Relaxed structures from a DFT study of SiCl2CH3 adsorbed on Si-terminated HfSi(210) (axes b < c < a)

They can include metastable forms and reference structures, such as a clean host or a free molecule. Learned potentials proposed many of the starting structures, and made any amorphous part.

A slab (CCl2H3Hf24Si25), relaxed in rev-vdW-DF2 with the first 20 atoms held:
55
Lattice="11.48 0 0 -4.7718 9.3161 0 0 0 22.5" pbc="T T F"
Si 0.788 1.233 6
Si 4.815 4.577 6
Si -1.598 5.891 6
Si 2.429 9.235 6
Hf 9.566 1.217 6.156
Hf 3.223 2.393 6.156
Hf 7.18 5.875 6.156
Hf 0.837 7.051 6.156
Hf 6.514 2.595 6.669
Hf 0.172 3.771 6.669
Hf 4.129 7.253 6.669
Hf -2.214 8.428 6.669
Si 4.923 0.411 6.825
Si 8.95 3.754 6.825
Si 2.537 5.069 6.825
Si 6.564 8.412 6.825
Si 2.329 3.303 8.543
Si 7.395 4.618 8.543
Si -0.057 7.961 8.543
Si 5.009 9.276 8.543
Hf 0.738 1.117 8.749
Hf 4.693 4.628 8.741
Hf -1.652 5.77 8.758
Hf 2.304 9.27 8.767
Hf 4.029 1.336 9.214
Hf 9.185 2.476 9.24
Hf 1.65 6.006 9.247
Hf 6.791 7.147 9.249
Si 0.073 3.77 9.345
Si -2.315 8.422 9.344
Si 6.464 2.519 9.39
Si 4.075 7.186 9.418
Si 4.91 3.305 11.196
Hf 2.224 3.358 11.168
Hf 7.361 4.539 11.201
Hf -0.145 8.029 11.178
Hf 4.986 9.223 11.192
Si -0.14 2.097 11.328
Si -2.528 6.761 11.356
Si 2.57 8.006 11.385
Hf 1.586 0.108 11.609
Hf -0.796 4.766 11.621
Hf 6.728 1.293 11.796
Hf 4.385 5.864 11.816
Si 3.948 1.232 12.015
Si 9.088 2.56 12.03
Si 6.672 7.273 12.023
Si 1.584 5.883 12.06
Si 6.78 4.284 13.749
Cl 6.43 2.085 14.34
Cl 4.652 5.045 14.29
C 7.605 4.843 15.347
H 7.706 5.939 15.326
H 8.611 4.399 15.392
H 7.039 4.548 16.241

A slab (CCl2H3Hf24Si25), relaxed in rev-vdW-DF2 with the first 20 atoms held:
55
Lattice="11.48 0 0 -4.7718 9.3161 0 0 0 22.5" pbc="T T F"
Si 0.788 1.233 6
Si 4.815 4.577 6
Si -1.598 5.891 6
Si 2.429 9.235 6
Hf 9.566 1.217 6.156
Hf 3.223 2.393 6.156
Hf 7.18 5.875 6.156
Hf 0.837 7.051 6.156
Hf 6.514 2.595 6.669
Hf 0.172 3.771 6.669
Hf 4.129 7.253 6.669
Hf -2.214 8.428 6.669
Si 4.923 0.411 6.825
Si 8.95 3.754 6.825
Si 2.537 5.069 6.825
Si 6.564 8.412 6.825
Si 2.329 3.303 8.543
Si 7.395 4.618 8.543
Si -0.057 7.961 8.543
Si 5.009 9.276 8.543
Hf 0.736 1.109 8.756
Hf 4.689 4.613 8.755
Hf -1.64 5.77 8.756
Hf 2.305 9.266 8.759
Hf 9.188 2.489 9.246
Hf 1.648 5.997 9.242
Hf 6.803 7.128 9.187
Hf 4.025 1.346 9.251
Si 0.082 3.762 9.35
Si 6.456 2.524 9.356
Si 4.073 7.175 9.402
Si -2.312 8.439 9.398
Hf 2.246 3.359 11.191
Hf 7.395 4.532 11.169
Hf -0.133 8.015 11.187
Hf 4.984 9.182 11.196
Si -0.141 2.084 11.32
Si -2.49 6.739 11.328
Si 2.555 7.985 11.337
Si 4.955 3.346 11.353
Hf 6.753 1.254 11.631
Hf -0.785 4.744 11.627
Hf 1.567 0.08 11.819
Hf 4.361 5.93 11.806
Si 6.719 7.125 11.867
Si 9.056 2.566 12.045
Si 4 1.218 12.073
Si 1.586 5.88 12.063
Si 5.227 8.897 13.793
Cl 4.594 6.689 14.364
Cl -3.955 9.207 14.354
H 8.274 0.217 15.437
C 9.371 0.312 15.412
H 9.635 1.38 15.446
H 5.021 9.121 16.291
